Relaxed structures from a DFT study of trifluoroacetylacetone (enol) adsorbed on amorphous SiO2 with 4.1 OH per nm²

They can include metastable forms and reference structures, such as a clean host or a free molecule. Learned potentials proposed many of the starting structures, and made any amorphous part.

A slab (C5F3H17O62Si29), relaxed in r2SCAN+rVV10 with the first 34 atoms held:
116
Lattice="12.0481 0 0 -0.1842 12.0409 0 0 0 32" pbc="T T F"
H 6.495 8.504 5
H 1.397 2.37 5.221
H 5.891 4.253 5.189
H 11.44 11.547 5.236
O 0.269 11.591 5.618
O 0.771 2.226 5.933
O 8.161 3.645 6.092
H 10.633 4.226 6.212
Si 6.606 3.958 6.436
Si 6.571 8.685 6.449
Si 0.771 0.764 6.654
O 7.192 10.182 6.744
H 2.94 4.14 6.884
Si 9.444 3.98 7.027
O 5.941 2.668 7.147
O 7.549 7.546 7.092
O 5.076 8.57 7.086
O 2.237 0.405 7.21
O 6.488 5.182 7.481
O 9.145 0.083 7.704
O 11.695 0.874 7.784
O 9.067 5.368 7.81
O 3.884 10.753 7.875
O 9.703 2.679 7.951
Si 7.654 6.183 7.968
Si 7.948 10.878 8
Si 3.326 0.06 8.346
Si 10.2 1.178 8.301
Si 4.285 9.267 8.312
O 8.806 9.659 8.647
O 2.967 8.441 8.835
O 6.863 11.426 9.101
O 5.329 9.28 9.562
O 2.308 11.819 9.685
Si 3.016 4.295 8.328
O 3.009 5.891 8.452
O 4.47 1.165 8.662
Si 5.366 2.516 8.667
O 4.386 3.748 8.988
O 1.81 3.583 9.149
O 7.326 6.418 9.537
Si 2.846 7.017 9.568
O 6.536 2.622 9.798
O 10.358 1.102 9.904
Si 9.2 9.474 10.215
O 1.405 6.772 10.274
O 10.683 10.01 10.498
O 11.739 3.28 10.561
O 4.136 7.021 10.567
Si 1.308 3.316 10.668
O 9.005 7.96 10.715
Si 7.113 11.492 10.702
O 9.046 3.183 10.782
Si 10.458 2.367 10.923
Si 4.964 8.39 10.904
O 7.971 0.863 11.032
Si 7.612 2.436 11.001
Si 7.661 7.08 10.967
Si 2.017 0.286 11.142
O 8.177 10.357 11.101
O 1.96 1.921 11.226
O 0.342 11.793 11.396
O 6.409 7.991 11.49
O 1.719 4.575 11.635
O 5.87 11.329 11.724
Si 1.197 6.124 11.756
O 3.969 9.256 11.834
Si 11.41 10.593 11.819
O 7.949 6.045 12.17
O 2.788 11.639 12.268
O 10.727 1.839 12.418
O 11.744 6.126 12.382
O 0.209 9.337 12.38
O 7.104 2.76 12.503
O 1.975 7.224 12.679
Si 3.386 10.276 12.939
O 10.331 11.245 12.861
F 4.542 5.726 13.369
Si 1.177 8.478 13.362
Si 5.969 11.275 13.37
Si 10.287 0.712 13.494
H 8.049 10.449 13.524
Si 8.268 6.449 13.725
O 9.732 7.17 13.745
O 8.725 0.972 13.812
Si 7.357 1.866 13.862
Si 11.231 6.613 13.867
O 2.284 9.532 13.874
O 7.16 10.281 13.86
O 4.594 10.657 13.928
O 6.203 0.731 13.951
H 7.08 8.336 14.137
O 7.151 7.399 14.373
O 0.179 7.778 14.434
H 1.361 3.367 14.639
O 1.947 4.767 14.569
O 8.385 5.086 14.614
C 4.189 5.59 14.659
C 3.147 4.464 14.783
O 11.133 0.841 14.852
H 11.967 1.331 14.859
O 1.412 2.372 14.871
O 11.17 5.364 14.913
H 9.273 4.939 14.978
H 2.395 0.043 15.054
C 3.6 3.168 15.095
H 7.508 3.713 15.054
F 3.698 6.754 15.086
C 2.679 2.142 15.167
O 7.198 2.79 15.156
H -0.023 5.068 15.243
H 4.643 2.978 15.304
F 5.29 5.309 15.363
H 4.046 0.551 15.521
C 2.986 0.77 15.613
H 2.696 0.674 16.665

A slab (C5F3H17O62Si29), relaxed in r2SCAN+rVV10 with the first 34 atoms held:
116
Lattice="12.0481 0 0 -0.1842 12.0409 0 0 0 32" pbc="T T F"
H 6.495 8.504 5
H 1.397 2.37 5.221
H 5.891 4.253 5.189
H 11.44 11.547 5.236
O 0.269 11.591 5.618
O 0.771 2.226 5.933
O 8.161 3.645 6.092
H 10.633 4.226 6.212
Si 6.606 3.958 6.436
Si 6.571 8.685 6.449
Si 0.771 0.764 6.654
O 7.192 10.182 6.744
H 2.94 4.14 6.884
Si 9.444 3.98 7.027
O 5.941 2.668 7.147
O 7.549 7.546 7.092
O 5.076 8.57 7.086
O 2.237 0.405 7.21
O 6.488 5.182 7.481
O 9.145 0.083 7.704
O 11.695 0.874 7.784
O 9.067 5.368 7.81
O 3.884 10.753 7.875
O 9.703 2.679 7.951
Si 7.654 6.183 7.968
Si 7.948 10.878 8
Si 3.326 0.06 8.346
Si 10.2 1.178 8.301
Si 4.285 9.267 8.312
O 8.806 9.659 8.647
O 2.967 8.441 8.835
O 6.863 11.426 9.101
O 5.329 9.28 9.562
O 2.308 11.819 9.685
Si 3.016 4.294 8.328
O 3.004 5.89 8.459
O 4.47 1.166 8.661
Si 5.366 2.516 8.668
O 4.387 3.75 8.988
O 1.81 3.58 9.146
O 7.322 6.418 9.536
Si 2.843 7.019 9.571
O 6.532 2.62 9.805
O 10.358 1.102 9.903
Si 9.2 9.473 10.215
O 1.401 6.779 10.28
O 10.683 10.003 10.502
O 11.736 3.285 10.552
O 4.131 7.026 10.572
Si 1.304 3.315 10.664
O 9.003 7.959 10.713
Si 7.115 11.493 10.702
O 9.045 3.185 10.771
Si 10.457 2.371 10.916
Si 4.962 8.394 10.906
O 7.972 0.863 11.036
Si 7.614 2.436 11.003
Si 7.657 7.081 10.965
Si 2.015 0.286 11.142
O 8.177 10.357 11.1
O 1.955 1.92 11.223
O 0.342 11.787 11.395
O 6.406 7.993 11.49
O 1.719 4.576 11.63
O 5.871 11.33 11.725
Si 1.197 6.124 11.76
O 3.971 9.261 11.84
Si 11.407 10.592 11.823
O 7.943 6.048 12.17
O 2.788 11.643 12.27
O 10.726 1.846 12.409
O 11.747 6.115 12.399
O 0.203 9.334 12.392
O 7.124 2.762 12.511
O 1.973 7.225 12.685
Si 3.386 10.283 12.944
O 10.328 11.247 12.861
F 4.534 5.781 13.35
Si 1.178 8.481 13.368
Si 5.975 11.28 13.371
Si 10.315 0.719 13.496
H 8.057 10.462 13.538
Si 8.267 6.462 13.721
O 9.733 7.18 13.727
O 8.754 0.981 13.835
Si 7.381 1.867 13.87
Si 11.229 6.621 13.873
O 2.288 9.533 13.879
O 7.165 10.283 13.859
O 4.597 10.668 13.93
O 6.225 0.734 13.952
H 7.087 8.355 14.131
O 7.156 7.418 14.369
O 0.185 7.775 14.446
H 1.455 3.932 14.528
O 1.98 4.829 14.508
O 8.383 5.103 14.616
C 4.242 5.56 14.642
O 11.22 0.835 14.813
H 11.986 1.443 14.825
O 1.327 2.498 14.813
C 3.212 4.448 14.755
O 11.147 5.379 14.932
H 9.266 4.967 14.994
C 2.513 2.178 15.108
C 3.553 3.163 15.054
H 7.513 3.718 15.056
H 2.052 0.099 15.23
H 3.808 0.482 15.236
O 7.216 2.792 15.163
F 3.777 6.7 15.164
H 4.581 2.901 15.264
F 5.368 5.229 15.274
H 11.909 5.231 15.497
C 2.819 0.797 15.563
H 2.826 0.795 16.658

A slab (C5F3H17O62Si29), relaxed in r2SCAN+rVV10 with the first 34 atoms held:
116
Lattice="12.0481 0 0 -0.1842 12.0409 0 0 0 32" pbc="T T F"
H 6.495 8.504 5
H 1.397 2.37 5.221
H 5.891 4.253 5.189
H 11.44 11.547 5.236
O 0.269 11.591 5.618
O 0.771 2.226 5.933
O 8.161 3.645 6.092
H 10.633 4.226 6.212
Si 6.606 3.958 6.436
Si 6.571 8.685 6.449
Si 0.771 0.764 6.654
O 7.192 10.182 6.744
H 2.94 4.14 6.884
Si 9.444 3.98 7.027
O 5.941 2.668 7.147
O 7.549 7.546 7.092
O 5.076 8.57 7.086
O 2.237 0.405 7.21
O 6.488 5.182 7.481
O 9.145 0.083 7.704
O 11.695 0.874 7.784
O 9.067 5.368 7.81
O 3.884 10.753 7.875
O 9.703 2.679 7.951
Si 7.654 6.183 7.968
Si 7.948 10.878 8
Si 3.326 0.06 8.346
Si 10.2 1.178 8.301
Si 4.285 9.267 8.312
O 8.806 9.659 8.647
O 2.967 8.441 8.835
O 6.863 11.426 9.101
O 5.329 9.28 9.562
O 2.308 11.819 9.685
Si 3.016 4.294 8.328
O 3.003 5.889 8.459
O 4.469 1.166 8.661
Si 5.366 2.516 8.668
O 4.387 3.75 8.988
O 1.81 3.578 9.146
O 7.322 6.418 9.536
Si 2.843 7.019 9.571
O 6.532 2.62 9.805
O 10.357 1.101 9.903
Si 9.2 9.472 10.214
O 1.401 6.779 10.28
O 10.684 10.002 10.502
O 11.736 3.284 10.553
O 4.131 7.025 10.571
Si 1.304 3.313 10.664
O 9.003 7.958 10.713
Si 7.115 11.492 10.702
O 9.045 3.184 10.773
Si 10.457 2.369 10.917
Si 4.962 8.393 10.906
O 7.972 0.863 11.036
Si 7.614 2.436 11.004
Si 7.657 7.08 10.965
Si 2.015 0.284 11.142
O 8.177 10.356 11.1
O 1.955 1.918 11.224
O 0.343 11.785 11.396
O 6.406 7.992 11.49
O 1.719 4.575 11.628
O 5.871 11.328 11.725
Si 1.197 6.123 11.76
O 3.97 9.259 11.839
Si 11.408 10.589 11.823
O 7.943 6.046 12.169
O 2.788 11.642 12.27
O 10.726 1.844 12.41
O 11.747 6.113 12.398
O 0.203 9.331 12.392
O 7.123 2.76 12.512
O 1.974 7.222 12.687
Si 3.387 10.282 12.944
O 10.328 11.244 12.861
F 4.538 5.765 13.337
Si 1.179 8.479 13.369
Si 5.976 11.277 13.372
Si 10.315 0.716 13.496
H 8.057 10.458 13.537
Si 8.267 6.458 13.721
O 9.733 7.177 13.728
O 8.753 0.977 13.833
Si 7.381 1.864 13.87
Si 11.229 6.618 13.872
O 2.288 9.531 13.878
O 7.164 10.28 13.858
O 4.597 10.665 13.93
O 6.225 0.731 13.953
H 7.086 8.351 14.131
O 7.156 7.414 14.369
O 0.185 7.773 14.446
H 1.456 3.925 14.526
O 1.985 4.821 14.504
O 8.384 5.1 14.615
C 4.248 5.544 14.63
C 3.216 4.434 14.745
O 11.219 0.832 14.813
H 11.982 1.441 14.826
O 1.323 2.494 14.811
O 11.149 5.375 14.931
C 3.553 3.147 15.04
H 9.268 4.963 14.993
C 2.509 2.168 15.1
H 7.513 3.714 15.057
H 2.048 0.089 15.205
H 3.803 0.472 15.245
O 7.218 2.788 15.164
H 4.58 2.881 15.246
F 3.788 6.684 15.155
F 5.376 5.208 15.258
H 11.909 5.23 15.498
C 2.808 0.786 15.554
H 2.793 0.779 16.649

A slab (C5F3H17O62Si29), relaxed in r2SCAN+rVV10 with the first 34 atoms held:
116
Lattice="12.0481 0 0 -0.1842 12.0409 0 0 0 32" pbc="T T F"
H 6.495 8.504 5
H 1.397 2.37 5.221
H 5.891 4.253 5.189
H 11.44 11.547 5.236
O 0.269 11.591 5.618
O 0.771 2.226 5.933
O 8.161 3.645 6.092
H 10.633 4.226 6.212
Si 6.606 3.958 6.436
Si 6.571 8.685 6.449
Si 0.771 0.764 6.654
O 7.192 10.182 6.744
H 2.94 4.14 6.884
Si 9.444 3.98 7.027
O 5.941 2.668 7.147
O 7.549 7.546 7.092
O 5.076 8.57 7.086
O 2.237 0.405 7.21
O 6.488 5.182 7.481
O 9.145 0.083 7.704
O 11.695 0.874 7.784
O 9.067 5.368 7.81
O 3.884 10.753 7.875
O 9.703 2.679 7.951
Si 7.654 6.183 7.968
Si 7.948 10.878 8
Si 3.326 0.06 8.346
Si 10.2 1.178 8.301
Si 4.285 9.267 8.312
O 8.806 9.659 8.647
O 2.967 8.441 8.835
O 6.863 11.426 9.101
O 5.329 9.28 9.562
O 2.308 11.819 9.685
Si 3.022 4.295 8.327
O 3.051 5.893 8.436
O 4.475 1.16 8.66
Si 5.367 2.511 8.665
O 4.385 3.739 8.994
O 1.809 3.597 9.149
O 7.33 6.422 9.536
Si 2.856 7.01 9.556
O 6.546 2.619 9.786
O 10.36 1.112 9.907
O 1.407 6.737 10.231
Si 9.195 9.478 10.215
O 10.674 10.028 10.494
O 11.75 3.282 10.581
O 4.137 7.025 10.571
Si 1.323 3.321 10.675
O 9.007 7.967 10.721
Si 7.102 11.497 10.703
O 9.049 3.184 10.795
Si 10.465 2.376 10.927
Si 4.966 8.394 10.909
O 7.972 0.865 11.036
Si 7.61 2.438 10.997
Si 7.668 7.077 10.968
Si 2.017 0.287 11.141
O 8.168 10.359 11.106
O 1.972 1.921 11.219
O 0.331 11.814 11.394
O 6.411 7.98 11.496
O 1.749 4.579 11.632
Si 1.208 6.125 11.732
O 5.859 11.338 11.721
Si 11.412 10.603 11.81
O 3.994 9.254 11.859
O 7.968 6.031 12.156
O 2.784 11.617 12.244
O 11.754 6.129 12.342
O 10.723 1.84 12.43
O 0.197 9.357 12.388
O 7.073 2.774 12.486
O 1.978 7.269 12.604
O 10.32 11.24 12.866
Si 3.374 10.275 12.954
Si 1.17 8.472 13.347
H 7.96 10.33 13.337
H 4.772 4.754 13.437
Si 5.94 11.285 13.374
Si 10.226 0.703 13.451
Si 8.315 6.383 13.719
O 8.693 1.012 13.801
O 9.758 7.133 13.754
O 7.14 10.288 13.844
O 6.177 0.744 13.94
Si 7.307 1.89 13.855
H 4.06 6.337 13.863
Si 11.263 6.56 13.854
O 2.28 9.511 13.874
O 4.569 10.678 13.944
C 4.272 5.333 14.22
H 7.035 8.197 14.177
O 7.167 7.269 14.411
O 0.182 7.756 14.41
C 3.006 4.64 14.637
O 8.474 4.998 14.563
O 1.911 5.193 14.558
F 1.893 0.151 14.846
O 11.122 0.866 14.817
O 11.206 5.271 14.835
H 0.009 4.805 14.95
H 9.39 4.845 14.864
H 0.219 2.023 15.067
O 0.838 2.795 15.066
O 7.157 2.811 15.149
C 3.151 3.276 15.133
H 7.551 3.705 15.063
H 4.969 5.378 15.061
C 2.098 2.454 15.304
H 4.142 2.891 15.334
H 11.23 0.096 15.381
C 2.287 1.035 15.795
F 3.537 0.75 16.127
F 1.497 0.805 16.868

A slab (C5F3H17O62Si29), relaxed in r2SCAN+rVV10 with the first 34 atoms held:
116
Lattice="12.0481 0 0 -0.1842 12.0409 0 0 0 32" pbc="T T F"
H 6.495 8.504 5
H 1.397 2.37 5.221
H 5.891 4.253 5.189
H 11.44 11.547 5.236
O 0.269 11.591 5.618
O 0.771 2.226 5.933
O 8.161 3.645 6.092
H 10.633 4.226 6.212
Si 6.606 3.958 6.436
Si 6.571 8.685 6.449
Si 0.771 0.764 6.654
O 7.192 10.182 6.744
H 2.94 4.14 6.884
Si 9.444 3.98 7.027
O 5.941 2.668 7.147
O 7.549 7.546 7.092
O 5.076 8.57 7.086
O 2.237 0.405 7.21
O 6.488 5.182 7.481
O 9.145 0.083 7.704
O 11.695 0.874 7.784
O 9.067 5.368 7.81
O 3.884 10.753 7.875
O 9.703 2.679 7.951
Si 7.654 6.183 7.968
Si 7.948 10.878 8
Si 3.326 0.06 8.346
Si 10.2 1.178 8.301
Si 4.285 9.267 8.312
O 8.806 9.659 8.647
O 2.967 8.441 8.835
O 6.863 11.426 9.101
O 5.329 9.28 9.562
O 2.308 11.819 9.685
Si 3.007 4.292 8.329
O 3 5.888 8.463
O 4.472 1.163 8.661
Si 5.363 2.517 8.667
O 4.377 3.745 8.988
O 1.795 3.585 9.145
O 7.322 6.424 9.535
Si 2.846 7.021 9.571
O 6.532 2.632 9.798
O 10.346 1.092 9.903
Si 9.199 9.478 10.217
O 1.399 6.801 10.277
O 10.68 10.008 10.513
O 11.733 3.261 10.57
O 4.132 7.026 10.574
Si 1.301 3.308 10.666
O 9 7.965 10.719
Si 7.106 11.49 10.702
O 9.044 3.176 10.78
Si 10.451 2.35 10.93
Si 4.959 8.398 10.909
O 7.944 0.866 11.044
Si 7.605 2.443 11.002
Si 7.656 7.084 10.966
Si 2.013 0.283 11.141
O 8.18 10.366 11.104
O 1.969 1.916 11.207
O 0.339 11.788 11.389
O 6.404 7.993 11.495
O 1.707 4.582 11.621
Si 1.182 6.125 11.741
O 5.857 11.3 11.713
O 3.96 9.253 11.846
Si 11.415 10.589 11.832
O 7.944 6.041 12.161
O 2.772 11.629 12.272
O 10.707 1.815 12.42
O 11.726 6.124 12.361
O 0.213 9.322 12.384
O 7.106 2.781 12.505
O 1.963 7.182 12.712
O 10.363 11.24 12.9
Si 3.364 10.272 12.952
Si 1.165 8.455 13.372
Si 5.947 11.271 13.359
Si 10.278 0.71 13.523
H 8.024 10.446 13.572
Si 8.253 6.415 13.725
O 8.708 0.97 13.81
O 9.714 7.144 13.764
O 6.193 0.732 13.912
Si 7.345 1.865 13.85
F 1.098 2.718 13.858
Si 11.213 6.581 13.855
O 2.277 9.503 13.887
O 7.125 10.273 13.878
O 4.572 10.667 13.935
F 3.113 3.488 14.094
H 7.024 8.271 14.135
O 7.125 7.342 14.388
O 0.159 7.744 14.434
O 8.372 5.044 14.599
C 2.106 2.884 14.72
O 11.036 0.9 14.916
H 9.277 4.871 14.908
O 11.133 5.303 14.862
H 12 0.79 15.013
H 7.489 3.683 15.081
H 11.907 4.772 15.071
O 7.174 2.76 15.168
O 1.653 0.644 15.399
C 2.522 1.548 15.359
F 1.652 3.74 15.678
H 4.531 2.25 15.752
C 3.818 1.449 15.876
H 2.341 11.57 16.231
C 4.208 0.284 16.519
H 5.815 11.223 16.632
O 3.201 11.321 16.677
H 6.203 0.935 16.896
C 5.561 0.078 17.079
H 5.299 11.927 18.152
